Relaxed point defects in Ba3Zn5In2O11 (F-43m)

Each is one defect in a periodic cell, named by the atoms that it adds and removes. Nearby atoms may have rearranged, and its site needn't be the most stable one. Unless it was free, the lattice is the bulk crystal's, which may come from another functional.

In in place of one O atom (Ba12In9O43Zn20, charge +1), loosely relaxed in r2SCAN:
84
Lattice="-6.6784 -6.6784 0 6.6784 -6.6784 0 0 0 13.3569" pbc="T T T"
Ba 3.969 -6.66 0.02
O 2.241 -4.487 0.01
Zn -3.084 -3.206 0.809
Zn -1.017 -5.601 1.101
Zn 1.128 -7.834 1.173
O -1.921 -2.068 1.87
O 0.117 -9.195 2.138
In -2.168 -8.986 2.09
O 0.063 -4.391 2.14
O -2.04 -6.839 2.184
In 2.227 -4.505 2.153
O 4.421 -4.508 2.209
O -4.352 -8.946 2.266
O 2.222 -6.708 2.279
Ba -0.083 -0.178 2.687
In 1.933 -10.515 2.84
Zn -1.192 -3.318 3.275
Zn -3.123 -5.9 3.412
Zn 3.174 -8.024 3.451
Zn -0.049 -9.273 4.114
Ba 0.147 -6.266 4.1
O 0.101 -11.247 4.208
O -2.007 -9.056 4.33
O 4.372 -6.761 4.424
In 4.462 -4.63 4.431
O 2.272 -4.43 4.402
O 0.005 -2.28 4.448
O -4.429 -6.784 4.474
O -2.048 -4.676 4.537
In 2.179 -2.255 4.46
O 1.365 -8.379 5.043
Zn 3.212 -9.926 5.399
Zn 1.13 -12.222 5.542
Zn -1.15 -1.157 5.547
O -2.128 -11.146 6.575
O -4.406 -8.9 6.595
O 0.016 -0.03 6.597
O 2.213 -11.105 6.667
O 4.37 -8.914 6.657
Ba 2.688 -6.673 6.733
Ba -2.712 -6.614 6.718
Ba -0.072 -3.877 6.747
O -0.078 -6.485 6.874
Ba 0.051 -9.293 7.088
Zn -1.074 -12.278 7.739
Zn -3.298 -10.045 7.71
Zn -5.53 -7.792 7.727
In 4.457 -8.884 8.838
O -2.116 -8.844 8.805
O 4.475 -6.726 8.85
O 2.169 -4.549 8.782
O 2.23 -8.945 8.904
O -4.44 -6.672 8.866
In -4.459 -4.512 8.879
O -2.239 -4.427 8.899
O -0.015 -2.209 8.851
O 0.042 -11.243 8.953
Ba 0.015 -6.594 9.469
Zn -1.111 -10.066 10.027
Zn -3.307 -7.79 10
Zn 3.366 -5.604 10
Zn 1.137 -3.331 9.982
Ba -0.003 -0.071 10.578
O 0.048 -8.895 11.074
In 2.221 -8.874 11.111
O -2.184 -6.653 11.118
O 2.249 -6.717 11.139
In -2.176 -4.475 11.106
O 0.01 -4.457 11.128
O -4.398 -4.43 11.097
O -2.232 -2.26 11.082
O -4.537 -8.799 11.228
O 4.587 -4.612 11.248
Zn -1.069 -7.801 12.21
Zn 1.127 -5.597 12.243
Zn 3.349 -3.376 12.209
Ba 0.022 -10.669 13.151
O -2.176 -8.937 13.326
O 2.222 -8.908 13.292
O -6.602 -6.683 13.312
Ba -3.876 -6.723 13.28
O -2.155 -4.573 13.268
Ba 0.091 -2.738 13.29
O 0.06 -6.75 13.354

In in place of one O atom (Ba12In9O43Zn20, charge +3), loosely relaxed in r2SCAN:
84
Lattice="-6.6784 -6.6784 0 6.6784 -6.6784 0 0 0 13.3569" pbc="T T T"
O -6.64 -6.671 0.047
O 2.222 -4.434 0.003
Zn -3.083 -3.09 0.455
Zn 1.106 -7.738 1.09
Zn -1.053 -5.561 1.092
In -2.236 -8.938 2.103
O -0.065 -8.909 2.062
O -2.115 -6.775 2.148
O 4.362 -8.938 2.165
O 2.183 -6.604 2.19
O 0.044 -4.415 2.167
In 2.207 -4.44 2.157
O -4.422 -8.907 2.293
O 4.411 -4.469 2.256
Ba -0.014 -0.049 2.761
In 2.747 -10.465 2.853
Zn 3.296 -7.633 3.33
Zn -1.011 -3.331 3.328
Zn -3.131 -6.174 3.54
Zn 0.289 -9.732 3.656
Ba 0.135 -6.497 3.97
O -2.128 -8.987 4.351
O 2.075 -8.958 4.395
O -2.314 -4.502 4.39
O 2.206 -4.477 4.413
O -0.104 -11.303 4.507
O 4.433 -6.701 4.5
In 4.402 -4.552 4.505
In 2.202 -2.286 4.519
O 0.025 -2.245 4.483
O -4.499 -6.812 4.571
Zn -5.574 -5.607 5.641
Zn -1.115 -1.146 5.589
Zn 3.301 -10.029 5.73
O -0.005 -6.677 6.647
O 2.167 -11.158 6.749
O 4.455 -4.498 6.653
O -2.225 -2.231 6.721
O 2.233 -2.243 6.654
O -0.016 -0.051 6.698
Ba 2.743 -6.695 6.787
Ba 0.01 -3.934 6.772
Ba -0.047 -9.426 6.866
Ba -2.737 -6.698 6.852
Zn 5.567 -5.605 7.793
Zn 3.339 -3.376 7.785
Zn 1.117 -1.139 7.795
O -2.114 -8.809 8.774
O 2.115 -4.586 8.787
O 0.017 -11.181 8.917
In 2.182 -11.173 8.921
O 2.246 -8.931 8.878
O -4.482 -6.666 8.914
O 4.467 -6.737 8.908
O -2.255 -4.442 8.871
In -2.198 -2.215 8.894
O -0.036 -2.233 8.898
Ba 0.031 -6.659 9.431
Zn -1.106 -10.027 10.015
Zn -3.334 -7.797 10.011
Zn 3.36 -5.578 10.01
Zn 1.119 -3.344 10.003
Ba -0.015 -0.026 10.596
O 0.04 -8.882 11.088
In 2.201 -8.84 11.068
O -2.194 -6.657 11.093
O 2.234 -6.69 11.127
In -2.165 -4.5 11.061
O -0.01 -4.465 11.113
O -4.403 -4.406 11.127
O -4.575 -8.78 11.241
O -2.25 -2.275 11.153
O -2.095 -11.255 11.251
Zn -3.33 -10.01 12.195
Zn -1.085 -7.783 12.205
Zn 1.12 -5.566 12.224
Ba 0.015 -10.602 13.223
O 2.164 -8.793 13.237
Ba -3.891 -6.684 13.245
O -2.138 -4.539 13.237
O -2.217 -8.891 13.324
O 0.005 -6.671 13.316
Ba 3.958 -6.519 13.302
Ba 0.13 -2.729 13.25

In in place of one O atom (Ba12In9O43Zn20, charge +5), loosely relaxed in r2SCAN:
84
Lattice="-6.6784 -6.6784 0 6.6784 -6.6784 0 0 0 13.3569" pbc="T T T"
Ba -3.727 -6.865 -0.001
O 0.06 -6.762 0.006
O -2.201 -4.557 0.001
Zn 3.499 -9.839 0.745
O 0.744 -12.581 0.95
Zn 1.114 -7.907 1.138
Zn -0.974 -5.589 1.114
O 0.367 -9.485 2.051
In -2.07 -9.09 2.088
O 0.034 -4.319 2.149
O -1.893 -6.901 2.219
O 2.149 -6.689 2.217
In 2.207 -4.499 2.159
O -4.257 -8.967 2.257
O 4.193 -9.048 2.334
O 4.382 -4.579 2.284
In 1.21 -11.387 2.566
Ba 5.947 -7.095 2.713
Zn -1.213 -3.475 3.395
Zn 3.017 -7.893 3.485
Zn -2.914 -6.058 3.522
O -4.728 -6.409 3.871
Zn 0.118 -9.367 4.051
Ba 0.225 -6.32 4.12
O -0.087 -11.344 4.233
O -1.77 -8.994 4.275
In 2.027 -2.179 4.336
O 2.194 -4.357 4.397
In 4.36 -4.559 4.517
O -0.094 -2.249 4.45
O 4.193 -6.743 4.591
O -2.145 -4.7 4.64
O 1.819 -8.801 4.767
Zn -5.595 -5.599 5.501
Zn 3.233 -10.073 5.635
Zn 5.455 -7.825 5.627
O -4.338 -8.714 6.419
O -2.149 -11.096 6.612
O -0.007 -0.037 6.582
O 0.012 -6.589 6.746
O -4.534 -4.567 6.697
Ba 0.039 -3.893 6.743
O -2.243 -2.336 6.696
Ba 2.716 -6.728 6.871
Ba -2.653 -6.597 6.874
Ba 0.05 -9.324 7.049
Zn -3.335 -9.953 7.649
Zn -1.075 -12.252 7.725
Zn -5.511 -7.774 7.681
O 2.171 -4.47 8.745
O 2.301 -8.945 8.819
O -2.166 -8.767 8.758
O 0.038 -2.203 8.827
O 0.023 -11.212 8.948
O -4.499 -6.673 8.903
O 4.529 -6.735 8.867
In -4.468 -4.507 8.887
O -2.23 -4.462 8.921
In -2.15 -2.251 8.852
Ba -0.034 -6.499 9.411
Zn -1.155 -9.994 9.943
Zn 3.392 -5.536 9.926
Zn -3.338 -7.756 10.029
Zn 1.152 -3.312 10.003
Ba 0.007 -0.077 10.466
O 0.057 -8.758 10.891
In 2.245 -8.779 10.986
O 2.266 -11.02 11.075
O -2.199 -6.627 11.138
O 2.241 -6.626 11.074
In -2.225 -4.463 11.141
O -2.194 -2.219 11.109
O -2.086 -11.251 11.216
O -0.027 -4.391 11.173
O -4.564 -8.768 11.308
Zn -1.034 -7.78 12.146
Zn -3.299 -10.025 12.217
Zn 1.062 -5.6 12.202
Ba 0.106 -10.577 12.803
O 2.248 -8.807 13.186
Ba 3.799 -6.537 13.195
Ba 0.133 -2.808 13.231
O -2.041 -8.997 13.328
O 2.197 -4.463 13.346

In in place of one O atom (Ba12In9O43Zn20, charge -1), loosely relaxed in r2SCAN:
84
Lattice="-6.6784 -6.6784 0 6.6784 -6.6784 0 0 0 13.3569" pbc="T T T"
O -0.062 -6.621 0.043
Zn 3.533 -9.605 0.885
Zn 1.138 -7.756 1.11
Zn -1.174 -5.489 1.164
O 4.958 -8.25 1.484
O -0.2 -8.837 2.013
In -2.347 -8.849 2.096
O -2.309 -6.685 2.192
O 2.247 -6.605 2.173
In 2.111 -4.465 2.15
O 4.331 -4.409 2.202
O -0.08 -4.353 2.26
O 2.176 -2.247 2.281
Ba 0.12 -0.137 2.691
Zn 3.614 -7.843 2.969
In 2.508 -10.216 3.138
Zn -1.289 -3.403 3.526
Zn -0.052 -9.737 3.67
Zn -3.163 -5.78 3.672
Ba 0.126 -6.623 3.963
O -2.078 -9.105 4.341
O -0.194 -11.462 4.432
O 4.349 -6.814 4.433
In 4.344 -4.68 4.447
O 2.177 -4.505 4.413
O 0.026 -2.304 4.475
In 2.195 -2.337 4.524
O -4.374 -6.932 4.64
O 1.408 -8.855 4.655
O -1.698 -5.085 4.996
Zn -5.497 -5.602 5.516
Zn -1.116 -1.174 5.534
Zn -3.103 -3.644 5.567
O 4.393 -4.587 6.627
O 0.008 -0.045 6.624
Ba 2.719 -6.903 6.672
O -4.432 -4.527 6.718
Ba 0.058 -4.044 6.738
O -2.205 -2.318 6.684
O 2.238 -2.323 6.669
Ba 0.021 -9.501 6.801
Ba -2.671 -6.816 6.788
O 0.087 -6.811 6.844
Zn 5.564 -5.637 7.736
Zn 1.122 -1.149 7.726
Zn 3.347 -3.446 7.791
O -2.134 -8.855 8.797
O 2.081 -4.594 8.806
In -2.176 -2.255 8.837
O 0.021 -11.233 8.909
O 2.247 -8.964 8.869
O 4.451 -6.76 8.859
O -4.48 -6.696 8.886
In -4.456 -4.532 8.867
O -2.227 -4.475 8.917
O -0.021 -2.227 8.859
Ba -0.004 -6.643 9.45
Zn -1.08 -10.044 10.007
Zn -3.328 -7.794 10.009
Zn 3.341 -5.605 9.961
Zn 1.082 -3.344 10.001
Ba 0.01 -0.027 10.554
O 4.447 -8.901 11.041
O 2.267 -11.08 11.071
O 0.01 -8.859 11.097
In 2.213 -8.827 11.055
O 2.166 -6.659 11.083
O -2.221 -6.624 11.115
In -2.191 -4.436 11.134
O -0.044 -4.449 11.133
O 4.535 -4.552 11.205
O 2.083 -2.091 11.197
Zn -1.103 -7.746 12.239
Zn 3.294 -3.321 12.189
Zn 1.069 -5.57 12.255
O 0.179 -13.155 13.235
O 2.178 -8.735 13.159
Ba -3.903 -6.556 13.244
Ba 0.04 -10.526 13.271
O -2.296 -8.842 13.297
Ba 3.977 -6.465 13.257
O -2.23 -4.374 13.306
Ba 0.036 -2.662 13.295
O 2.15 -4.399 13.352

In in place of one O atom (Ba12In9O43Zn20, charge -3), loosely relaxed in r2SCAN:
84
Lattice="-6.6784 -6.6784 0 6.6784 -6.6784 0 0 0 13.3569" pbc="T T T"
O 0.001 -6.691 0.042
Zn -2.921 -2.935 0.71
Zn 1.171 -7.819 1.165
Zn -1.124 -5.517 1.158
O 5.062 -8.288 1.436
In -2.247 -8.938 2.192
O -0.124 -8.869 2.174
O -2.157 -6.814 2.182
O 2.274 -6.646 2.202
In 2.17 -4.507 2.174
O 4.389 -4.469 2.227
O 0.032 -4.399 2.2
O 2.22 -2.281 2.224
Ba 6.645 -6.709 2.722
In -3.898 -3.896 2.708
Zn 3.3 -8.009 3.264
Zn -1.329 -3.394 3.28
Zn 0.726 -9.742 3.701
Zn -3.075 -5.966 3.681
Ba 0.073 -6.604 3.974
O -2.358 -9.034 4.422
O 4.356 -6.755 4.393
O 2.154 -4.52 4.434
O -0.08 -2.318 4.395
In 4.352 -4.579 4.491
In 2.098 -2.322 4.487
O -0.219 -11.202 4.579
O -4.524 -6.895 4.587
O -1.807 -5.133 5.025
O 1.508 -8.472 5.05
Zn 3.242 -10.11 5.371
Zn 1.106 -12.245 5.52
Zn 5.476 -7.874 5.502
O 4.365 -8.99 6.638
O 6.615 -6.739 6.596
O 2.179 -11.175 6.715
Ba 2.645 -6.792 6.68
O 4.358 -4.549 6.666
Ba -0.114 -4.03 6.683
O 2.127 -2.314 6.661
Ba -0.094 -9.436 6.791
Ba -2.755 -6.756 6.785
O -0.046 -6.707 6.94
Zn 5.545 -5.622 7.727
Zn 1.058 -1.127 7.727
Zn 3.269 -3.401 7.77
In 2.173 -11.176 8.849
O -2.184 -8.858 8.816
O 2.074 -4.602 8.799
In -2.228 -2.228 8.789
O -0.009 -11.224 8.91
O 2.213 -8.935 8.88
O -4.542 -6.682 8.907
O 4.454 -6.747 8.865
O -2.264 -4.464 8.879
O -0.067 -2.222 8.865
Ba 0.007 -6.668 9.463
Zn -1.105 -10.044 10.015
Zn -3.364 -7.777 10.016
Zn 3.337 -5.599 9.965
Zn 1.081 -3.339 9.965
Ba -0.018 -0.017 10.574
O -2.223 -2.224 11.002
O 0.023 -8.898 11.111
In 2.231 -8.832 11.065
O -2.215 -6.658 11.117
O 2.191 -6.672 11.087
O 0.006 -4.485 11.084
O -4.393 -4.395 11.051
In -2.154 -4.449 11.065
O 4.553 -4.585 11.207
O 2.096 -2.124 11.207
Zn -3.336 -10.016 12.21
Zn -1.088 -7.776 12.251
Zn 1.084 -5.59 12.26
O 2.251 -8.724 13.164
O -6.44 -6.449 13.234
O -2.028 -4.432 13.163
Ba 0.121 -10.528 13.334
O -2.222 -8.908 13.335
Ba -3.835 -6.56 13.343
Ba 3.996 -6.499 13.319
O 2.218 -4.457 13.348
Ba 0.182 -2.677 13.326

In in place of one O atom (Ba12In9O43Zn20, charge +2, atomic moments summing to 0.5 μB), loosely relaxed in r2SCAN:
84
Lattice="-6.6784 -6.6784 0 6.6784 -6.6784 0 0 0 13.3569" pbc="T T T"
O 0.023 -6.71 0.006
O 2.215 -4.452 0.002
Zn -3.146 -3.191 0.855
Zn 1.11 -7.822 1.13
Zn -1.043 -5.561 1.113
O 0.133 -9.199 2.106
In -2.163 -8.936 2.121
O 4.541 -8.752 2.107
In 2.223 -4.45 2.144
O -2.055 -6.777 2.23
O 2.173 -6.64 2.221
O 4.419 -4.46 2.236
O 0.041 -4.349 2.163
O -4.348 -8.914 2.296
In 1.75 -10.754 2.684
Ba -0.131 -0.247 2.675
Zn -1.171 -3.339 3.341
Zn 3.197 -7.843 3.374
Zn -3.061 -5.835 3.527
Zn 0.035 -9.3 4.074
Ba 0.182 -6.299 4.067
O 0.11 -11.285 4.176
O -1.868 -9.001 4.361
O 4.399 -6.725 4.449
In 4.475 -4.585 4.443
O 2.282 -4.415 4.401
O -4.419 -6.774 4.458
O 0.008 -2.268 4.478
In 2.162 -2.244 4.475
O 1.775 -8.613 4.734
O -2.014 -4.616 4.662
Zn 3.241 -10.021 5.527
Zn -5.55 -5.583 5.54
Zn -1.144 -1.152 5.57
O -2.104 -11.13 6.581
O -4.396 -8.89 6.599
O 0.009 -0.028 6.615
O 2.177 -11.155 6.702
O 4.381 -8.913 6.669
Ba 2.751 -6.667 6.738
Ba -2.697 -6.663 6.763
O 0.011 -6.607 6.775
Ba -0.044 -3.91 6.763
Ba 0.094 -9.347 7.054
Zn -3.286 -10.039 7.714
Zn -5.538 -7.798 7.734
Zn -1.072 -12.273 7.76
O -2.094 -8.819 8.783
O 2.169 -4.551 8.766
In -2.22 -2.223 8.844
O -0.023 -2.224 8.844
O 2.231 -8.956 8.899
O -4.451 -6.683 8.875
O 4.474 -6.732 8.856
In -4.46 -4.529 8.895
O -2.238 -4.45 8.895
O 0.04 -11.226 8.955
Ba 0.014 -6.607 9.448
Zn -1.112 -10.05 10.015
Zn -3.31 -7.793 10.002
Zn 3.361 -5.599 9.994
Zn 1.134 -3.341 9.971
Ba -0.013 -0.088 10.552
O 0.042 -8.874 11.072
In 2.219 -8.872 11.103
O 2.232 -6.708 11.13
O -2.2 -6.646 11.125
In -2.185 -4.477 11.112
O -0.005 -4.461 11.12
O -4.409 -4.433 11.108
O -2.234 -2.263 11.081
O -4.552 -8.796 11.222
O 4.566 -4.585 11.241
Zn -1.075 -7.784 12.211
Zn 1.113 -5.59 12.24
Zn 3.342 -3.345 12.216
Ba -0.027 -10.691 13.088
Ba 0.052 -2.757 13.238
O -2.185 -8.904 13.345
O 2.212 -8.887 13.283
Ba -3.916 -6.717 13.267
Ba 3.925 -6.626 13.329
O -2.188 -4.524 13.301
O 0.002 -0.058 13.305

In in place of one O atom (Ba12In9O43Zn20, charge +4, atomic moments summing to 0.8 μB), loosely relaxed in r2SCAN:
84
Lattice="-6.6784 -6.6784 0 6.6784 -6.6784 0 0 0 13.3569" pbc="T T T"
O 2.176 -4.443 0.013
Ba 3.843 -6.53 0.05
O 0.687 -12.574 0.84
Zn -3.169 -3.187 0.832
Zn 1.077 -7.874 1.117
Zn -1.029 -5.596 1.119
O 0.182 -9.379 1.976
In -2.139 -9.037 2.102
O 4.421 -8.83 2.183
O -2.042 -6.846 2.207
O 2.1 -6.666 2.218
In 2.171 -4.475 2.191
O 4.349 -4.538 2.237
O 0.001 -4.343 2.159
In 1.41 -11.155 2.283
O -4.333 -8.97 2.329
Ba -0.247 -0.485 2.827
Zn 3.149 -7.804 3.402
Zn -1.254 -3.437 3.364
Zn -3.145 -5.983 3.469
O 0.149 -11.412 4.032
Zn 0.215 -9.412 3.984
Ba 0.104 -6.352 4.09
O -1.672 -9.068 4.295
O -4.506 -6.853 4.418
In 4.478 -4.602 4.43
O 2.273 -4.473 4.429
O 4.374 -6.753 4.511
In 2.088 -2.323 4.494
O -2.262 -4.635 4.553
O -0.069 -2.437 4.578
O 1.879 -8.718 4.678
Zn -5.567 -5.608 5.499
Zn 3.194 -10.032 5.586
Zn -1.178 -1.207 5.639
O -2.106 -11.108 6.562
O -4.394 -8.88 6.592
O -0.006 -0.038 6.591
O 2.093 -11.167 6.697
O 4.365 -8.968 6.702
O -0.019 -6.609 6.735
Ba 2.739 -6.68 6.753
Ba -2.745 -6.641 6.776
Ba -0.054 -3.936 6.826
Ba 0.031 -9.312 7.008
Zn -1.066 -12.25 7.722
Zn -3.306 -10.045 7.707
Zn -5.542 -7.796 7.713
O -2.161 -8.771 8.753
O 2.151 -4.527 8.782
In 2.202 -11.153 8.878
O 2.258 -8.909 8.868
O 4.506 -6.71 8.852
O -4.516 -6.648 8.887
O -2.241 -4.435 8.896
In -2.207 -2.211 8.853
O -0.013 -2.19 8.866
O 0.011 -11.2 8.955
Ba 0.013 -6.54 9.415
Zn -1.158 -9.979 9.941
Zn -3.351 -7.747 9.995
Zn 3.382 -5.57 9.97
Zn 1.13 -3.311 10.001
Ba -0.019 -0.068 10.475
O 0.053 -8.749 10.915
O 2.262 -11.032 11.08
In 2.262 -8.792 11.054
O -2.2 -6.61 11.083
In -2.208 -4.446 11.105
O -2.185 -2.219 11.104
O -2.116 -11.214 11.218
O 2.286 -6.653 11.162
O -0.015 -4.421 11.16
O -4.593 -8.741 11.277
Zn -1.071 -7.757 12.135
Zn 1.089 -5.601 12.225
Zn 3.32 -3.329 12.222
Ba -0.01 -10.561 12.8
O 2.236 -8.847 13.246
Ba 0.058 -2.822 13.234
O -2.134 -8.924 13.314
Ba -3.772 -6.764 13.271
O 0.017 -6.738 13.349
O -2.173 -4.519 13.317

In in place of one O atom (Ba12In9O43Zn20, charge -2, atomic moments summing to 0.7 μB), loosely relaxed in r2SCAN:
84
Lattice="-6.6784 -6.6784 0 6.6784 -6.6784 0 0 0 13.3569" pbc="T T T"
O 0.013 -6.707 0.034
Zn -2.952 -3.026 0.719
Zn -1.105 -5.527 1.13
Zn 1.166 -7.82 1.151
O 5.021 -8.324 1.55
O -2.177 -6.808 2.126
In -2.228 -8.946 2.177
O -0.074 -8.888 2.205
O 2.315 -6.686 2.183
In 2.195 -4.519 2.161
O 4.414 -4.47 2.225
O 0.044 -4.407 2.176
O 2.233 -2.294 2.212
Ba -0.005 -13.314 2.731
In -3.842 -3.929 2.819
Zn 3.509 -7.96 3.139
Zn -1.249 -3.252 3.15
Zn 0.721 -9.767 3.747
Zn -3.033 -6.114 3.694
Ba 0.13 -6.597 3.985
O -2.367 -8.996 4.397
O 4.38 -6.721 4.388
O 2.158 -4.517 4.407
O -0.075 -2.288 4.391
O -4.576 -6.868 4.543
In 4.348 -4.553 4.497
In 2.089 -2.314 4.469
O -0.23 -11.2 4.61
O -1.834 -5.197 4.916
O 1.504 -8.505 5.097
Zn 3.075 -9.915 5.426
Zn 5.477 -7.848 5.504
Zn 1.094 -12.239 5.564
O 4.344 -8.948 6.636
O 6.612 -6.739 6.617
Ba -0.182 -4.016 6.635
O 2.118 -2.312 6.642
O 2.177 -11.159 6.724
Ba 2.636 -6.739 6.694
O 4.348 -4.535 6.667
Ba -0.14 -9.422 6.831
Ba -2.77 -6.718 6.799
O -0.061 -6.672 6.935
Zn 5.532 -5.616 7.732
Zn 1.05 -1.146 7.732
Zn 3.249 -3.392 7.774
O -2.193 -8.86 8.821
In 4.435 -8.896 8.794
O 2.078 -4.604 8.814
O -0.017 -11.224 8.916
In 2.163 -11.176 8.858
O 2.204 -8.935 8.897
O -4.557 -6.686 8.912
O 4.441 -6.741 8.869
O -2.274 -4.454 8.871
O -0.081 -2.239 8.86
Ba 0.024 -6.666 9.465
Zn -1.115 -10.047 10.02
Zn -3.371 -7.779 10.014
Zn 3.333 -5.6 9.986
Zn 1.078 -3.337 9.967
Ba -0.034 -0.034 10.561
O 4.448 -8.906 11.018
In -2.148 -4.453 11.049
O 0.029 -8.911 11.116
In 2.227 -8.85 11.084
O -2.206 -6.66 11.106
O 2.206 -6.693 11.116
O 0.01 -4.487 11.091
O -4.394 -4.41 11.064
O 4.559 -4.592 11.224
O 2.1 -2.126 11.224
Zn -3.329 -10.021 12.221
Zn -1.083 -7.779 12.237
Zn 1.09 -5.591 12.257
O 2.253 -8.785 13.205
O -6.478 -6.489 13.245
O -2.018 -4.443 13.151
Ba 0.099 -10.55 13.314
O -2.2 -8.915 13.338
Ba -3.847 -6.582 13.299
Ba 3.999 -6.54 13.289
Ba 0.181 -2.68 13.322
O 2.23 -4.473 13.351

In in place of one Ba atom (Ba11In9O44Zn20, charge +1), loosely relaxed in r2SCAN:
84
Lattice="-6.6784 -6.6784 0 6.6784 -6.6784 0 0 0 13.3569" pbc="T T T"
O -2.558 -8.652 0.007
O 2.227 -4.525 0.039
Ba 0.297 -2.682 0.039
Zn 3.342 -9.975 1.118
Zn 1.059 -7.777 1.084
Zn -1.174 -5.535 1.103
O -2.519 -6.701 1.964
O -2.042 -2.084 2.028
O 2.084 -11.099 2.174
In -2.293 -8.904 2.154
O -0.126 -8.858 2.158
O 2.209 -6.691 2.194
O -0.001 -4.513 2.19
In 2.202 -4.544 2.244
O 4.426 -4.449 2.2
O 2.175 -2.358 2.296
Ba -6.514 -6.68 2.753
Zn 1.021 -9.929 3.349
Zn 3.381 -7.776 3.323
Zn -3.392 -5.535 3.303
Zn -1.074 -3.325 3.318
Ba -0.035 -6.705 3.936
O -2.253 -8.921 4.376
O 4.52 -6.655 4.421
In -2.179 -11.168 4.456
O -0.024 -11.127 4.469
O -4.454 -6.713 4.459
O -2.128 -4.562 4.508
O 2.257 -4.487 4.454
O 0.044 -2.225 4.461
In 2.213 -2.237 4.495
O 2.108 -8.742 4.557
Zn 1.124 -12.231 5.568
Zn 3.342 -9.99 5.559
Zn -1.088 -1.106 5.565
O -2.196 -11.144 6.644
Ba 0.003 -9.428 6.693
O -4.444 -8.911 6.653
O -6.649 -6.68 6.677
Ba -2.769 -6.68 6.673
O -0.026 -6.681 6.678
Ba 2.757 -6.68 6.672
O -4.444 -4.449 6.699
Ba 0.002 -3.934 6.657
O -2.197 -2.216 6.706
Zn -1.091 -12.255 7.787
Zn 3.342 -3.371 7.792
Zn 1.123 -1.131 7.784
O -2.126 -8.8 8.841
O 2.107 -4.621 8.79
O 0.043 -11.138 8.891
In 2.212 -11.124 8.857
O 2.253 -8.874 8.896
O 4.517 -6.708 8.928
O -4.456 -6.648 8.892
In -2.183 -2.194 8.893
O -0.027 -2.234 8.881
O -2.253 -4.442 8.973
Ba -0.034 -6.659 9.419
Zn -1.075 -10.036 10.034
Zn -3.392 -7.827 10.044
Zn 3.377 -5.587 10.027
Zn 1.02 -3.434 9.997
Ba -6.516 -6.681 10.603
O 2.177 -11.005 11.055
O 4.426 -8.912 11.149
In 2.2 -8.819 11.107
O -0.004 -8.85 11.163
O 2.206 -6.672 11.156
In -2.292 -4.457 11.195
O -0.127 -4.503 11.189
O 2.082 -2.263 11.172
O -2.046 -11.278 11.321
O -2.521 -6.66 11.384
Zn -1.178 -7.825 12.249
Zn 3.341 -3.384 12.23
Zn 1.057 -5.583 12.263
Ba 0.294 -10.681 13.31
O 2.228 -8.836 13.31
O -2.555 -4.707 13.344
O -5.721 -6.682 13.355
In -3.632 -6.679 13.352
O -0.09 -6.68 13.353
Ba 3.875 -6.68 13.352

In in place of one Ba atom (Ba11In9O44Zn20, charge -1), loosely relaxed in r2SCAN:
84
Lattice="-6.6784 -6.6784 0 6.6784 -6.6784 0 0 0 13.3569" pbc="T T T"
O -2.19 -8.924 0.034
O 0.006 -6.68 -0.001
O 2.204 -4.45 0.034
Ba 0.069 -2.679 0.002
Zn 1.095 -7.817 1.107
Zn -1.135 -5.57 1.087
Zn -3.338 -3.359 1.098
O -2.122 -2.121 2.135
O 2.132 -11.167 2.201
In -2.228 -8.896 2.192
O -0.05 -8.902 2.217
O -2.198 -6.724 2.219
O 2.179 -6.667 2.234
O 0.021 -4.482 2.213
In 2.188 -4.501 2.219
O 4.405 -4.443 2.267
O 2.24 -2.306 2.31
Ba -6.594 -6.688 2.672
Zn 3.347 -7.766 3.343
Zn -3.339 -5.596 3.321
Zn -1.091 -3.344 3.336
Zn 1.085 -9.977 3.377
Ba -0.019 -6.686 3.92
O -2.244 -8.94 4.444
O -0.026 -11.145 4.472
O -4.443 -6.725 4.474
O 4.488 -6.65 4.456
O 2.245 -4.465 4.47
In 4.488 -4.49 4.472
O 0.041 -2.224 4.467
In 2.21 -2.225 4.496
O 2.104 -8.751 4.608
O -2.109 -4.57 4.574
Zn 3.347 -10.007 5.572
Zn -5.559 -5.577 5.554
Zn -1.09 -1.105 5.557
O -2.202 -11.153 6.648
O 2.216 -11.138 6.693
Ba -0.009 -9.427 6.682
O -6.662 -6.68 6.676
Ba -2.739 -6.681 6.676
O -0.003 -6.68 6.669
Ba 2.758 -6.68 6.677
Ba -0.008 -3.934 6.671
O -2.202 -2.208 6.702
O 2.218 -2.224 6.657
Zn -1.093 -12.256 7.795
Zn -5.558 -7.784 7.795
Zn 3.347 -3.355 7.781
O 2.106 -4.611 8.744
O -2.108 -8.791 8.778
O 0.04 -11.138 8.884
In 2.208 -11.135 8.854
O 2.244 -8.895 8.88
In 4.487 -8.869 8.877
O 4.485 -6.71 8.896
O -4.444 -6.636 8.876
O -2.246 -4.42 8.907
O -0.027 -2.215 8.876
Ba -0.021 -6.673 9.422
Zn -1.09 -10.018 10.016
Zn -3.338 -7.765 10.027
Zn 3.345 -5.596 10.012
Zn 1.084 -3.384 9.969
Ba -6.601 -6.672 10.677
O 2.241 -11.052 11.038
O 0.023 -8.882 11.138
In 2.191 -8.859 11.13
O 4.407 -8.918 11.081
O 2.176 -6.694 11.119
O -2.203 -6.64 11.138
O -0.05 -4.463 11.126
O 2.132 -2.194 11.148
O 4.557 -4.561 11.218
In -2.231 -4.468 11.163
Zn 1.091 -5.543 12.245
Zn -3.34 -10.007 12.252
Zn -1.122 -7.79 12.26
Ba 0.077 -10.692 13.347
O 2.205 -8.911 13.317
In -3.738 -6.709 13.347
O -2.166 -4.408 13.313
Ba 3.862 -6.68 13.353
O 6.399 -6.685 13.353
